Relaxed structures: amorphous Zr52Hf28Ti20 oxide

A learned potential made each cell by melting and quenching, and DFT then relaxed it at 0 K.

A cell of the glass, with its volume free (Hf9O66Ti7Zr17), relaxed in r2SCAN+rVV10:
99
Lattice="10.5868 0 0 0 10.5868 0 0 0 10.5868" pbc="T T T"
O 3.824 7.581 0.104
O 5.825 5.127 0.152
O 4.08 10.435 0.222
Zr 1.533 3.921 0.568
O 8.774 5.828 0.633
O 9.07 8.383 0.657
Zr 8.771 10.457 0.738
O 0.876 5.863 0.813
O 3.613 3.988 0.933
Hf 8.213 3.83 1.048
Zr 5.617 1.045 1.055
O 1.132 2.004 1.088
Zr 2.209 0.191 1.314
O 8.869 1.867 1.316
O 6.379 2.894 1.46
Zr 2.305 7.176 1.533
O 6.216 7.627 1.609
O 10.51 10.523 1.849
O 7.058 0.029 2.143
O 10.04 3.83 2.139
Zr 5.231 4.539 2.113
Hf 8.132 7.121 2.08
O 3.871 1.352 2.162
O 4.096 6.322 2.3
O 2.28 9.027 2.505
O 7.278 5.039 2.57
Zr 10.388 1.763 2.76
O 1.901 3.716 2.927
O 1.612 6.256 3.322
O 8.703 8.882 3.282
O 1.813 0.988 3.455
Ti 3.101 2.476 3.452
O 9.467 6.402 3.58
Hf 5.1 7.553 3.6
O 4.842 3.298 3.701
Zr 0.239 4.75 3.847
O 6.944 7.042 3.997
Zr 7.427 10.367 4.131
O 5.652 9.375 4.249
O 8.641 1.426 4.26
Ti 1.943 9.616 4.362
O 8.873 4.081 4.604
O 0.225 2.691 4.739
Ti 7.759 5.515 4.697
O 4.4 6.018 4.842
O 3.491 8.337 4.772
Zr 9.653 8.113 4.888
O 0.391 10.343 5.032
O 5.969 0.93 5.214
Hf 2.429 6.581 5.169
O 1.057 8.071 5.194
O 3.202 2.502 5.332
O 3.014 0.013 5.492
O 6.374 4.639 5.47
Ti 9.024 2.551 5.749
Zr 5.3 2.752 5.712
O 0.928 5.282 5.758
Hf 1.465 1.465 5.938
O 8.401 9.355 5.882
O 8.611 6.676 6.005
Zr 4.751 9.794 6.149
O 5.764 7.913 6.623
Hf 5.091 5.868 6.816
O 9.946 1.269 6.925
O 7.358 2.618 6.863
O 3.097 6.419 7.041
O 9.547 3.902 7.062
O 1.348 2.996 7.336
O 4.754 3.875 7.432
O 4.926 0.928 7.476
Zr 7.582 7.759 7.584
O 1.849 0.583 7.683
Ti 9.158 10.269 7.713
Hf 0.701 4.846 7.844
O 6.949 5.735 7.758
O 7.382 10.331 7.832
O 3.653 9.163 8.047
Ti 8.215 4.468 8.176
O 9.395 8.539 8.291
O 0.934 6.869 8.357
Zr 6.699 1.562 8.597
O 9.4 5.718 8.711
O 4.624 6.207 8.852
Hf 2.834 7.448 8.85
Hf 3.483 0.536 8.991
Zr 0.703 1.726 9.001
O 2.371 4.981 9.331
O 9.561 0.468 9.399
O 6.781 7.832 9.431
O 7.763 3.305 9.547
Zr 4.188 4.088 9.478
O 2.676 2.438 9.552
O 0.137 3.617 9.633
O 5.121 2.105 9.751
O 1.664 0.125 10.009
Zr 10.237 7.104 10.067
O 7.038 0.464 10.255
Ti 5.591 6.981 10.457
O 1.425 8.111 10.484

A cell of the glass, with its volume free (Hf10O68Ti6Zr18), relaxed in r2SCAN+rVV10:
102
Lattice="10.8878 0 0 0 10.8878 0 0 0 10.8878" pbc="T T T"
O 10.834 1.011 0.325
O 10.229 6.082 0.304
Hf 8.834 4.645 0.699
O 8.186 8.156 0.694
Zr 1.906 8.919 0.734
Zr 5.877 2.672 0.84
Zr 3.675 6.105 0.902
Ti 3.154 0.868 1.036
O 3.723 8.158 1.367
O 7.002 4.217 1.519
O 5.824 6.774 1.529
Hf 8.093 10.206 1.49
O 6.945 1.139 1.584
O 2.053 2.233 1.622
O 4.553 4.169 1.713
O 2.045 5.52 1.757
Zr 9.951 7.399 1.878
Zr 10.771 1.802 2.108
O 9.848 3.652 2.171
O 2.682 10.413 2.195
O 4.577 1.603 2.302
O 1.009 8.085 2.315
O 6.297 9.619 2.261
O 8.509 5.983 2.366
O 9.176 0.707 2.666
O 9.329 9.116 2.752
Hf 5.981 5.374 3.047
Zr 3.231 3.138 3.135
O 4.054 6.327 3.132
Zr 4.805 8.356 3.106
Hf 5.993 0.469 3.398
Zr 1.877 6.548 3.546
O 0.655 0.55 3.551
O 10.687 6.351 3.66
Zr 9.314 4.914 4.038
O 2.079 4.401 4.131
O 6.361 7.284 4.092
O 4.557 10.23 4.08
O 7.264 4.478 4.307
O 2.985 8.357 4.286
Hf 9.894 10.378 4.286
Hf 2.438 10.57 4.394
O 2.966 1.673 4.464
O 4.707 4.173 4.52
O 7.589 10.387 4.584
O 10.453 3.557 4.877
O 6.304 1.696 4.957
O 0.709 9.614 5.234
O 2.206 6.366 5.609
Zr 7.328 8.317 5.658
O 9.292 8.816 5.664
O 8.598 6.183 5.798
O 9.714 0.871 5.855
Zr 6.238 3.514 5.863
Hf 3.011 4.559 5.92
O 8.207 2.956 6.224
Hf 7.689 0.816 6.314
O 5.285 8.287 6.355
O 2.913 10.019 6.402
Zr 3.263 7.907 6.479
Hf 10.176 2.785 6.653
O 1.436 3.775 6.886
Zr 10.845 8.965 7.044
O 4.453 3.464 7.07
O 6.944 10.016 7.057
O 3.992 5.939 7.295
O 6.426 2.003 7.512
Ti 8.412 5.984 7.543
O 6.731 4.79 7.643
O 7.415 7.595 7.695
O 1.454 7.797 7.764
O 9.302 4.321 7.956
Ti 5.656 9.127 8.116
O 8.683 1.492 8.207
O 9.359 9.782 8.215
O 2.842 1.534 8.328
O 9.856 7.163 8.31
O 0.781 10.462 8.275
O 3.884 8.586 8.431
Zr 2.816 10.385 8.41
O 0.154 2.154 8.488
O 4.936 10.841 8.51
Ti 7.843 3.136 8.619
Ti 4.912 5.001 8.553
Hf 4.774 1.987 8.674
Zr 1.757 3.277 8.772
Zr 10.135 0.524 9.363
O 3.672 3.924 9.409
O 1.01 4.828 9.648
Zr 0.635 6.721 9.576
Zr 8.68 8.491 9.554
O 6.13 3.267 9.68
O 6.49 8.642 9.773
O 5.048 6.165 9.995
O 7.83 6.04 10.059
O 8.611 3.127 10.29
O 2.339 7.232 10.5
O 8.602 10.444 10.478
O 2.528 10.576 10.539
O 10.844 8.538 10.64
O 4.428 1.562 10.681
Ti 6.557 7.064 10.788

A cell of the glass, with its volume free (Hf9O66Ti7Zr17), relaxed in r2SCAN+rVV10:
99
Lattice="10.5169 0 0 0 10.5169 0 0 0 10.5169" pbc="T T T"
Hf 0.986 1.205 0.054
O 9.215 5.94 0.056
O 9.891 2.606 0.247
Zr 0.197 4.619 0.298
O 6.486 6.617 0.368
O 1.654 9.721 0.362
Ti 6.319 3.507 0.815
O 7.271 1.782 0.982
O 4.414 4.729 1.177
Zr 3.065 6.356 1.379
Zr 10.384 8.858 1.449
O 10.153 0.427 1.479
O 2.507 1.276 1.52
Hf 6.52 8.278 1.622
O 1.135 7.275 1.73
Hf 3.434 9.974 1.838
O 5.568 10.315 1.771
Zr 3.346 3.084 1.857
O 1.85 4.577 1.853
O 8.44 7.703 2.037
O 7.297 4.298 2.084
O 9.824 4.624 2.15
Ti 8.809 1.56 2.174
O 4.486 7.864 2.177
O 5.272 2.667 2.505
O 8.07 0.025 2.911
Zr 8.532 5.968 3.109
O 2.129 9.22 3.183
O 6.384 6.089 3.337
O 10.057 2.41 3.399
Zr 0.734 4.123 3.516
Zr 5.997 0.736 3.587
O 2.88 6.46 3.562
O 10.174 8.784 3.585
O 3.91 0.436 3.668
Ti 1.183 7.497 3.707
O 6.456 8.777 3.715
O 7.563 2.211 3.803
O 2.657 3.177 3.837
Hf 6.267 3.952 3.902
O 0.074 6.066 3.96
Zr 4.817 6.986 4.19
Zr 8.353 9.272 4.592
O 8.017 4.525 4.81
O 8.411 7.255 4.796
O 5.385 2.368 5.032
O 4.772 4.885 5.083
Hf 2.632 9.934 5.088
O 4.184 8.638 5.195
Hf 9.048 2.614 5.289
O 0.086 3.984 5.42
O 1.55 8.126 5.418
O 6.553 0.104 5.475
O 1.572 1.159 5.494
O 9.385 0.51 5.553
Hf 3.332 2.359 5.601
O 5.796 6.912 6.231
O 4.014 0.565 6.295
Zr 8.002 6.759 6.707
O 7.491 8.801 6.722
Zr 5.385 8.966 6.771
Ti 0.246 0.489 6.874
Zr 6.137 1.44 6.941
O 7.748 2.659 6.894
O 10.032 6.404 6.974
O 10.235 2.324 7.131
O 2.382 3.369 7.131
Zr 5.254 5.05 7.092
Ti 0.8 7.864 7.11
Zr 0.688 4.628 7.186
O 2.043 6.143 7.175
O 9.926 9.15 7.199
O 1.788 9.801 7.156
O 4.856 2.97 7.407
O 7.091 5.227 7.772
O 3.975 8.136 7.977
O 5.455 10.444 8.237
O 4.082 5.091 8.693
O 7.967 7.41 8.665
O 7.526 0.945 8.827
Zr 8.941 2.468 8.805
O 10.118 4.24 8.801
O 1.428 7.956 8.811
Zr 8.526 9.419 8.827
O 10.158 0.655 8.898
Ti 2.873 6.583 8.885
O 2.439 1.06 8.998
Zr 3.362 2.881 8.966
Hf 2.804 9.495 9.065
Ti 7.65 5.904 9.756
O 7.369 3.873 9.875
O 1.841 5.648 10.052
O 9.681 8.753 10.17
Hf 5.966 0.476 10.283
O 4.857 2.372 10.315
O 1.934 3.112 10.375
O 3.422 7.604 10.353
O 4.169 10.096 10.405
O 7.092 9.338 10.455

A cell of the glass, with its volume free (Hf9O66Ti7Zr17), relaxed in r2SCAN+rVV10:
99
Lattice="10.6198 0 0 0 10.6198 0 0 0 10.6198" pbc="T T T"
Ti 9.245 0.782 0.017
O 0.375 2.228 0.041
O 3.589 8.842 0.033
O 2.626 0.964 0.38
Ti 9.2 5.527 0.485
O 2.594 3.856 0.809
O 5.843 9.575 0.837
O 0.325 5.237 0.945
O 7.73 1.196 1.016
O 5.374 4.374 0.961
O 3.262 6.352 0.979
O 8.469 4.016 1.126
O 6.363 7.093 1.19
O 5.014 1.341 1.373
Zr 4.511 7.962 1.724
Zr 1.476 1.79 1.915
O 9.94 1.387 2.043
O 8.92 6.582 2.073
Ti 8.485 2.609 2.287
Hf 1.853 5.269 2.413
Hf 6.413 0.265 2.48
Zr 4.744 3.188 2.462
O 1.541 7.326 2.735
O 6.656 2.545 2.812
O 1.21 0.173 3.03
O 0.978 3.42 2.993
O 3.764 9.276 3.038
O 3.193 2.022 3.092
Hf 7.114 6.809 3.141
O 10.169 9.014 3.067
O 6.512 8.889 3.236
O 3.579 4.8 3.306
Ti 10.202 7.163 3.4
O 8.072 0.774 3.645
O 4.946 7.026 3.61
Ti 9.89 0.172 3.729
Zr 1.863 9.044 3.803
O 8.826 3.288 4.016
O 6.562 5.138 3.984
O 0.414 5.529 3.96
O 5.413 0.587 4.316
O 8.606 7.151 4.468
O 5.06 3.214 4.622
O 10.519 1.451 4.935
Zr 7.064 2.422 4.881
Hf 4.753 5.357 4.936
Zr 5.154 8.778 4.922
Hf 3.641 1.64 5.016
Zr 0.222 3.569 4.989
O 0.357 7.915 5.144
O 2.484 0.036 5.258
O 2.928 8.191 5.402
O 9.461 9.981 5.41
O 2.133 2.953 5.687
O 6.998 8.919 5.928
O 2.839 5.408 6.038
O 5.316 6.992 6.122
Hf 8.975 8.162 6.212
Zr 1.386 6.745 6.429
O 7.263 3.646 6.453
O 0.011 5.172 6.478
O 7.371 1.151 6.617
O 4.748 9.83 6.717
O 9.742 2.894 6.76
Zr 9.646 0.842 6.856
O 4.347 2.174 6.888
O 5.003 4.647 7.032
Zr 2.729 9.713 7.014
O 7.985 6.466 7.134
Hf 3.069 3.812 7.36
Zr 8.828 4.609 7.506
O 0.815 0.016 7.567
O 10.41 7.624 7.624
Zr 6.643 10.085 7.566
O 8.69 9.565 7.824
Zr 6.047 6.262 7.892
O 2.422 7.898 7.885
Zr 5.994 2.843 8.015
O 1.66 2.758 8.456
O 3.174 0.098 8.72
O 7.014 4.53 8.752
O 2.301 5.259 8.923
O 6.329 8.34 8.864
O 5.861 0.884 8.98
O 9.134 1.358 8.965
O 4.336 3.402 9.172
Hf 1.424 0.934 9.329
O 9.764 4.732 9.353
O 4.636 6.275 9.415
Zr 9.949 8.508 9.402
Hf 2.679 7.275 9.775
Zr 0.968 4.054 9.932
O 8.522 7.072 10.09
O 0.801 7.515 10.236
O 0.149 10.235 10.254
Zr 4.447 0.212 10.402
Ti 4.118 4.744 10.44
Ti 7.087 8.307 10.525
O 8.388 9.584 10.54

A cell of the glass, with its volume free (Hf10O68Ti6Zr18), relaxed in r2SCAN+rVV10:
102
Lattice="10.7428 0 0 0 10.7428 0 0 0 10.7428" pbc="T T T"
Zr 8.167 1.71 0.343
O 9.584 9.238 0.305
O 10.084 1.017 0.399
O 6.651 3.099 0.592
O 8.575 5.949 0.594
Zr 1.766 6.867 0.562
O 1.803 0.896 0.739
O 7.226 10.73 0.777
Zr 3.635 1.806 0.949
O 7.604 8.245 0.887
O 9.395 3.54 1.126
O 4.323 10.524 1.078
O 1.884 8.919 1.167
O 5.535 7.143 1.378
Zr 0.391 2.397 1.481
Zr 5.907 9.243 1.593
O 2.234 3.274 1.7
O 0.437 5.737 1.774
Ti 8.957 8.957 2.054
O 4.924 2.457 2.366
O 2.853 6.549 2.36
Hf 9.258 5.3 2.509
O 10.53 9.8 2.477
Ti 6.627 3.198 2.641
O 7.173 4.871 2.604
Hf 2.99 9.815 2.571
O 7.889 1.831 2.653
Hf 1.926 4.84 3.04
O 9.169 7.4 2.982
Zr 4.809 6.446 3.115
O 4.523 8.715 3.112
O 7.469 9.564 3.105
O 3.038 0.924 3.227
O 0.27 1.317 3.298
O 10.702 3.83 3.387
O 3.966 4.586 3.572
O 6.375 7.053 4.214
O 1.911 9.033 4.184
O 5.674 0.458 4.345
Zr 7.706 0.595 4.343
Zr 4.117 2.314 4.305
Zr 0.237 10.175 4.399
O 8.919 5.551 4.549
O 6.295 3.075 4.584
O 2.111 3.233 4.624
Ti 0.212 2.439 4.747
O 1.519 6.016 4.844
Zr 8.149 7.671 4.826
O 9.129 9.684 4.94
O 9.261 1.846 5.276
O 4.072 6.563 5.359
O 0.969 0.823 5.708
Zr 2.343 7.773 5.787
O 3.912 1.204 6.096
O 4.273 3.591 6.053
Zr 2.567 4.725 6.088
O 6.582 8.768 6.098
Hf 5.322 10.498 6.25
O 7.231 0.565 6.385
Hf 6.276 4.092 6.409
Hf 9.613 5.176 6.376
O 9.448 7.224 6.398
Ti 5.528 7.29 6.37
O 0.469 3.886 6.477
O 6.825 6.009 6.456
O 3.926 8.925 6.644
O 0.826 8.868 6.677
O 8.284 3.779 6.792
O 2.396 6.435 7.389
Zr 8.343 1.815 7.55
Zr 0.941 0.013 7.631
O 6.275 2.562 7.841
O 10.388 1.671 7.897
Hf 4.099 2.291 7.913
O 2.605 3.948 8.019
O 5.015 4.477 8.114
O 4.824 0.172 8.222
O 5.074 7.216 8.184
O 2.134 1.594 8.307
Ti 0.936 3.021 8.323
Hf 10.168 7.797 8.261
O 10.1 5.633 8.369
O 10.152 9.85 8.695
Zr 4.122 9.05 8.914
O 8.27 7.775 8.96
Hf 3.634 5.74 9.054
O 2.137 9.88 9.104
O 7.881 0.653 9.154
O 7.412 5.173 9.232
O 8.38 2.977 9.405
Ti 6.161 3.826 9.641
O 4.387 2.508 9.948
O 0.369 3.442 9.942
O 0.529 7.694 9.917
Zr 7.955 9.563 9.862
Hf 9.317 4.65 10.002
O 3.367 7.553 10.047
O 5.901 8.869 10.034
O 2.341 5.228 10.408
O 5.238 5.261 10.424
Zr 6.765 6.745 10.431
Zr 0.677 9.997 10.722

A cell of the glass, with its volume free (Hf9O66Ti7Zr17), relaxed in r2SCAN+rVV10:
99
Lattice="10.4689 0 0 0 10.4689 0 0 0 10.4689" pbc="T T T"
O 8.228 4.314 0.006
Zr 8.684 8.852 0.096
Zr 2.413 5.471 0.229
O 4.009 2.972 0.328
O 9.878 2.021 0.548
O 6.816 9.963 0.597
O 0.241 8.68 0.741
O 4.408 0.272 0.766
Zr 7.775 1.31 0.901
O 0.544 4.791 0.92
O 4.56 8.181 0.915
Zr 2.298 8.805 0.874
O 1.656 0.465 1.026
O 6.395 2.819 1.397
Ti 7.741 4.272 1.74
O 6.121 5.238 1.666
Hf 6.131 7.268 1.711
Zr 10.321 6.824 1.761
O 2.03 6.914 1.762
O 9.106 10.369 1.8
O 8.21 7.836 1.942
O 3.275 4.739 2.044
Hf 0.283 1.083 2.321
Hf 4.767 3.445 2.529
O 8.652 2.747 2.614
O 8.935 5.341 2.6
Hf 4.904 10.279 2.691
O 3.059 9.251 2.775
O 6.895 0.616 3.06
O 4.029 1.71 3.051
O 1.005 2.812 3.122
O 10.25 8.315 3.331
O 6.244 8.627 3.263
Zr 8.293 9.268 3.449
O 0.691 5.992 3.524
O 4.662 6.66 3.619
Zr 2.783 5.769 3.741
Zr 10.205 4.228 3.827
O 1.608 0.535 4.108
O 6.306 3.419 4.115
O 9.396 0.638 4.2
Zr 7.679 1.972 4.404
O 3.879 3.988 4.438
O 7.271 6.17 4.476
Ti 2.606 9.358 4.598
O 4.364 10.096 4.627
Hf 2.425 2.401 4.721
O 2.228 7.485 4.72
Ti 5.839 7.022 4.987
Ti 0.156 7.52 4.957
O 9.005 3.369 5.194
O 1.591 4.411 5.197
O 8.812 8.464 5.308
O 9.838 5.752 5.503
O 0.886 9.175 5.574
Zr 0.103 0.448 5.991
O 6.392 1.332 5.986
O 3.887 1.808 6.003
O 6.124 8.671 5.968
Hf 5.192 3.348 6.072
Zr 7.988 5.071 6.136
O 1.116 2.09 6.193
O 5.399 5.576 6.224
O 3.185 9.348 6.576
Hf 4.912 10.415 6.604
O 8.682 0.11 6.739
O 7.136 3.393 6.954
Zr 0.956 5.291 7.048
O 7.638 6.842 7.038
Ti 7.824 8.782 6.954
O 0.601 7.234 7.092
O 2.898 6.177 7.311
Zr 7.624 1.471 7.851
O 4.631 3.575 7.989
O 9.412 4.962 8.029
Zr 2.201 8.255 7.975
O 6.567 9.978 8.022
Ti 4.608 6.069 8.056
O 0.719 10.188 8.074
O 9.552 2.221 8.249
O 4.617 7.858 8.374
O 4.464 0.663 8.532
O 8.691 8.349 8.555
O 6.395 5.333 8.747
O 1.409 4.682 8.942
Hf 8.093 6.341 8.998
Ti 0.01 0.936 9.21
O 1.375 2.196 9.466
O 2.919 9.577 9.546
O 8.748 0.271 9.642
O 6.806 2.061 9.568
Hf 5.592 3.745 9.727
Zr 5.24 9.392 9.742
Zr 10.244 3.794 9.778
O 4.227 5.442 9.792
O 2.095 7.254 9.768
Zr 3.14 1.306 9.993
O 6.855 7.585 10.237
O 9.415 6.714 10.421
